Relaxed structures from a DFT study of a free-standing (010) film of 6 cation layers cut from antipolar orthorhombic (Pbca) HfO2; indexed on a 10.0 × 5.2 × 5.0 Å cell, in-plane lattice relaxed, with areas as cut, bare

They can include metastable forms, forms that only their symmetry keeps from distorting, and reference structures, such as a clean host or a free molecule. Many lattices were held, and may come from another functional. Learned potentials proposed many of the starting structures, and made any amorphous part.

A film (24 Hf and 48 O atoms), relaxed in r2SCAN+rVV10 with the lattice free:
72
Lattice="5.0613 0.0001 0 0.0003 10.1248 0 0 0 29" pbc="T T F"
O 2.448 4.917 6.987
O 0.077 9.979 6.987
O 2.398 2.167 7.059
O 0.128 7.229 7.059
Hf 1.203 1.021 8.059
Hf 1.323 6.083 8.059
Hf 3.255 3.539 8.165
Hf 4.332 8.601 8.165
O 4.712 2.173 8.73
O 2.875 7.236 8.73
O 4.945 4.869 9.129
O 2.642 9.931 9.128
O 2.405 4.887 9.548
O 0.121 9.949 9.548
O 2.184 2.378 9.725
O 0.342 7.441 9.724
Hf 3.818 1.146 10.373
Hf 3.769 6.209 10.373
Hf 1.168 3.882 10.822
Hf 1.359 8.944 10.822
O 4.442 2.906 11.299
O 3.147 7.968 11.299
O 0.022 0.217 11.921
O 2.554 0.252 11.911
O 2.505 5.279 11.92
O 5.034 5.315 11.911
O 1.896 2.9 12.501
O 0.631 7.962 12.5
Hf 3.757 3.895 13.017
Hf 3.831 8.958 13.017
Hf 1.236 1.171 13.385
Hf 1.291 6.233 13.385
O 4.43 2.144 13.876
O 3.158 7.206 13.876
O 0.009 4.833 14.408
O 2.519 9.895 14.408
O 2.54 4.833 14.592
O 5.049 9.895 14.592
O 1.899 2.144 15.124
O 0.628 7.207 15.124
Hf 3.767 1.173 15.616
Hf 3.821 6.235 15.615
Hf 1.227 3.896 15.983
Hf 1.301 8.959 15.983
O 4.426 2.902 16.5
O 3.163 7.964 16.5
O 2.553 0.218 17.08
O 0.023 0.256 17.09
O 2.504 5.318 17.089
O 5.036 5.281 17.08
O 1.912 2.909 17.701
O 0.616 7.972 17.701
Hf 3.699 3.886 18.179
Hf 3.889 8.948 18.178
Hf 1.288 1.151 18.628
Hf 1.239 6.213 18.628
O 4.715 2.383 19.276
O 2.873 7.446 19.276
O 4.936 4.892 19.452
O 2.654 9.955 19.452
O 2.415 4.875 19.873
O 0.113 9.937 19.874
O 2.182 2.18 20.269
O 0.346 7.242 20.269
Hf 0.725 3.546 20.836
Hf 1.802 8.609 20.836
Hf 3.735 1.029 20.942
Hf 3.854 6.091 20.941
O 4.927 2.177 21.942
O 2.663 7.24 21.942
O 4.983 4.928 22.013
O 2.605 9.99 22.013
